Relaxed crystal structures

OsTe2Cl12 (P-1), relaxed in r2SCAN+rVV10:
{"group": "P-1", "cell": {"a": 6.46, "b": 6.926, "c": 10.545, "alpha": 70.93, "beta": 76.21, "gamma": 64.44}, "sites": [["Os", "1a", 0, 0, 0], ["Te", "2i", 0.2491, 0.2559, 0.2474], ["Cl", "2i", -0.0045, 0.0219, 0.2168], ["Cl", "2i", 0.0343, 0.6949, 0.5687], ["Cl", "2i", 0.0813, 0.3195, 0.904], ["Cl", "2i", 0.3927, 0.7901, 0.9935], ["Cl", "2i", 0.4322, 0.436, 0.3081], ["Cl", "2i", 0.4865, 0.9031, 0.3591]]}

Mn2TeCl2 (I-4m2), relaxed in r2SCAN+rVV10:
{"group": "I-4m2", "cell": {"a": 4.188, "c": 15.306}, "sites": [["Te", "2a", 0, 0, 0], ["Mn", "4f", 0, 0.5, 0.1108], ["Cl", "4e", 0, 0, 0.3145]]}

Mn2TeCl2 (Ibam), relaxed in r2SCAN+rVV10:
{"group": "Ibam", "cell": {"a": 6.377, "b": 10.582, "c": 8.236}, "sites": [["Mn", "8j", 0.1782, 0.1281, 0], ["Te", "4a", 0, 0, 0.25], ["Cl", "8j", 0.0426, 0.3377, 0]]}

Mn2TeCl2 (P63/mmc), relaxed in r2SCAN+rVV10:
{"group": "P6_3/mmc", "cell": {"a": 3.878, "c": 17.992}, "sites": [["Te", "2c", "1/3", "2/3", 0.25], ["Mn", "4e", 0, 0, 0.1515], ["Cl", "4f", "1/3", "2/3", 0.581]]}

Mn3Te2Cl4 (Pnnm), relaxed in r2SCAN+rVV10:
{"group": "Pnnm", "cell": {"a": 5.692, "b": 6.532, "c": 11.722}, "sites": [["Mn", "2a", 0, 0, 0], ["Mn", "4e", 0, 0, 0.3146], ["Te", "4g", 0.2049, 0.3858, 0], ["Cl", "8h", 0.2425, 0.3578, 0.3338]]}

MnCl2 (Pnnm), relaxed in r2SCAN+rVV10:
{"group": "Pnnm", "cell": {"a": 5.764, "b": 6.077, "c": 3.706}, "sites": [["Mn", "2a", 0, 0, 0], ["Cl", "4g", 0.2664, 0.3335, 0]]}

Mn3Te2Cl4 (P21/c), relaxed in r2SCAN+rVV10:
{"group": "P2_1/c", "cell": {"a": 9.703, "b": 6.666, "c": 6.882, "beta": 94.37}, "sites": [["Mn", "2a", 0, 0, 0], ["Mn", "4e", 0.3424, -0.0528, 0.3673], ["Te", "4e", 0.072, 0.3788, 0.88], ["Cl", "4e", 0.2633, 0.8665, 0.0192], ["Cl", "4e", 0.4204, 0.3464, 0.1562]]}

Mn9Te2Cl16 (Pnnm), relaxed in r2SCAN+rVV10:
{"group": "Pnnm", "cell": {"a": 5.712, "b": 6.256, "c": 33.988}, "sites": [["Mn", "2a", 0, 0, 0], ["Mn", "4e", 0, 0, 0.1133], ["Mn", "4e", 0, 0, 0.2221], ["Mn", "4e", 0, 0, 0.3298], ["Mn", "4e", 0, 0, 0.4357], ["Te", "4g", 0.2082, 0.3875, 0], ["Cl", "8h", 0.2578, 0.3394, 0.1163], ["Cl", "8h", 0.2633, 0.3352, 0.2236], ["Cl", "8h", 0.2632, 0.3365, 0.3316], ["Cl", "8h", 0.2471, 0.3555, 0.4399]]}

Mn5TeCl9 (P21212), relaxed in r2SCAN+rVV10:
{"group": "P2_12_12", "cell": {"a": 5.716, "b": 6.239, "c": 37.692}, "sites": [["Mn", "2a", 0, 0, 0.2257], ["Mn", "2a", 0, 0, 0.1234], ["Mn", "2a", 0, 0, 0.0252], ["Mn", "2a", 0, 0, 0.928], ["Mn", "2a", 0, 0, 0.8324], ["Mn", "2a", 0, 0, 0.328], ["Mn", "2a", 0, 0, 0.4263], ["Mn", "2a", 0, 0, 0.5239], ["Mn", "2a", 0, 0, 0.6208], ["Mn", "2a", 0, 0, 0.7164], ["Te", "4c", 0.2085, 0.3878, 0.2256], ["Cl", "4c", 0.2579, 0.3395, 0.1207], ["Cl", "4c", 0.2635, 0.3352, 0.0238], ["Cl", "4c", 0.2634, 0.3365, 0.9263], ["Cl", "4c", 0.2471, 0.3557, 0.8286], ["Cl", "4c", 0.2579, 0.3394, 0.3306], ["Cl", "4c", 0.2635, 0.335, 0.4273], ["Cl", "4c", 0.2643, 0.3349, 0.5246], ["Cl", "4c", 0.2636, 0.3365, 0.6223], ["Cl", "4c", 0.2472, 0.3556, 0.7201]]}

MnTeCl6 (Pnn2), relaxed in r2SCAN+rVV10:
{"group": "Pnn2", "cell": {"a": 5.862, "b": 6.174, "c": 11.032}, "sites": [["Mn", "2a", 0, 0, 0], ["Te", "2a", 0, 0, 0.3424], ["Cl", "4c", 0.255, 0.3281, 1.0094], ["Cl", "4c", 0.2615, 0.3349, 0.337], ["Cl", "4c", 0.2686, 0.3346, 0.6707]]}

Mn3TeCl10 (Pnn2), relaxed in r2SCAN+rVV10:
{"group": "Pnn2", "cell": {"a": 5.786, "b": 6.065, "c": 18.824}, "sites": [["Mn", "2a", 0, 0, 0.01], ["Mn", "2a", 0, 0, 0.2017], ["Mn", "2a", 0, 0, 0.5866], ["Te", "2a", 0, 0, 0.8076], ["Cl", "4c", 0.262, 0.3151, 0.0014], ["Cl", "4c", 0.2607, 0.3301, 0.1964], ["Cl", "4c", 0.2685, 0.3273, 0.4003], ["Cl", "4c", 0.263, 0.3285, 0.6052], ["Cl", "4c", 0.2705, 0.3353, 0.8031]]}

Mn3Te2Cl4 (Pnnm), relaxed in HSE06+D3:
{"group": "Pnnm", "cell": {"a": 5.628, "b": 6.498, "c": 11.704}, "sites": [["Mn", "2a", 0, 0, 0], ["Mn", "4e", 0, 0, 0.3137], ["Te", "4g", 0.2035, 0.3861, 0], ["Cl", "8h", 0.2391, 0.3568, 0.3342]]}

Mn5TeCl9 (P21212), relaxed in r2SCAN:
{"group": "P2_12_12", "cell": {"a": 5.771, "b": 6.283, "c": 37.912}, "sites": [["Mn", "2a", 0, 0, 0.2257], ["Mn", "2a", 0, 0, 0.1234], ["Mn", "2a", 0, 0, 0.0251], ["Mn", "2a", 0, 0, 0.928], ["Mn", "2a", 0, 0, 0.8323], ["Mn", "2a", 0, 0, 0.328], ["Mn", "2a", 0, 0, 0.4263], ["Mn", "2a", 0, 0, 0.5239], ["Mn", "2a", 0, 0, 0.6209], ["Mn", "2a", 0, 0, 0.7165], ["Te", "4c", 0.2073, 0.3884, 0.2256], ["Cl", "4c", 0.2626, 0.338, 0.1207], ["Cl", "4c", 0.2691, 0.3327, 0.0239], ["Cl", "4c", 0.2687, 0.3343, 0.9263], ["Cl", "4c", 0.2498, 0.3556, 0.8287], ["Cl", "4c", 0.2626, 0.338, 0.3305], ["Cl", "4c", 0.2692, 0.3324, 0.4273], ["Cl", "4c", 0.27, 0.3323, 0.5246], ["Cl", "4c", 0.2688, 0.3343, 0.6223], ["Cl", "4c", 0.2499, 0.3556, 0.7201]]}

Mn5TeCl9 (P-3m1), relaxed in r2SCAN+rVV10:
{"group": "P-3m1", "cell": {"a": 3.681, "c": 59.108}, "sites": [["Mn", "1a", 0, 0, 0], ["Mn", "2c", 0, 0, 0.1087], ["Mn", "2c", 0, 0, 0.2066], ["Mn", "2c", 0, 0, 0.3044], ["Mn", "2c", 0, 0, 0.4022], ["Mn", "1b", 0, 0, 0.5], ["Te", "2d", "1/3", "2/3", 0.0276], ["Cl", "2d", "1/3", "2/3", 0.1321], ["Cl", "2d", "1/3", "2/3", 0.23], ["Cl", "2d", "1/3", "2/3", 0.3278], ["Cl", "2d", "1/3", "2/3", 0.4256], ["Cl", "2d", "1/3", "2/3", 0.5234], ["Cl", "2d", "1/3", "2/3", 0.6212], ["Cl", "2d", "1/3", "2/3", 0.719], ["Cl", "2d", "1/3", "2/3", 0.8168], ["Cl", "2d", "1/3", "2/3", 0.9147]]}

Mn5TeCl9 (P21/c), relaxed in r2SCAN+rVV10:
{"group": "P2_1/c", "cell": {"a": 31.463, "b": 6.251, "c": 6.831, "beta": 90.3}, "sites": [["Mn", "2a", 0, 0, 0], ["Mn", "4e", 0.1097, 0.9753, 0.3157], ["Mn", "4e", 0.2062, 0.0049, 0.6128], ["Mn", "4e", 0.3044, -0.0015, 0.9079], ["Mn", "4e", 0.4022, 0.0003, 0.204], ["Mn", "2d", 0.5, 0, 0.5], ["Te", "4e", 0.0238, 0.3796, 0.8696], ["Cl", "4e", 0.0834, 0.857, -0.0107], ["Cl", "4e", 0.1337, 0.3349, 0.1244], ["Cl", "4e", 0.1822, 0.6667, 0.7973], ["Cl", "4e", 0.2323, 0.3346, 0.4258], ["Cl", "4e", 0.2785, 0.6639, 0.0947], ["Cl", "4e", 0.33, 0.3345, 0.7205], ["Cl", "4e", 0.3765, 0.6658, 0.3911], ["Cl", "4e", 0.4279, 0.3344, 0.0169], ["Cl", "4e", 0.4742, 0.6655, 0.6872]]}
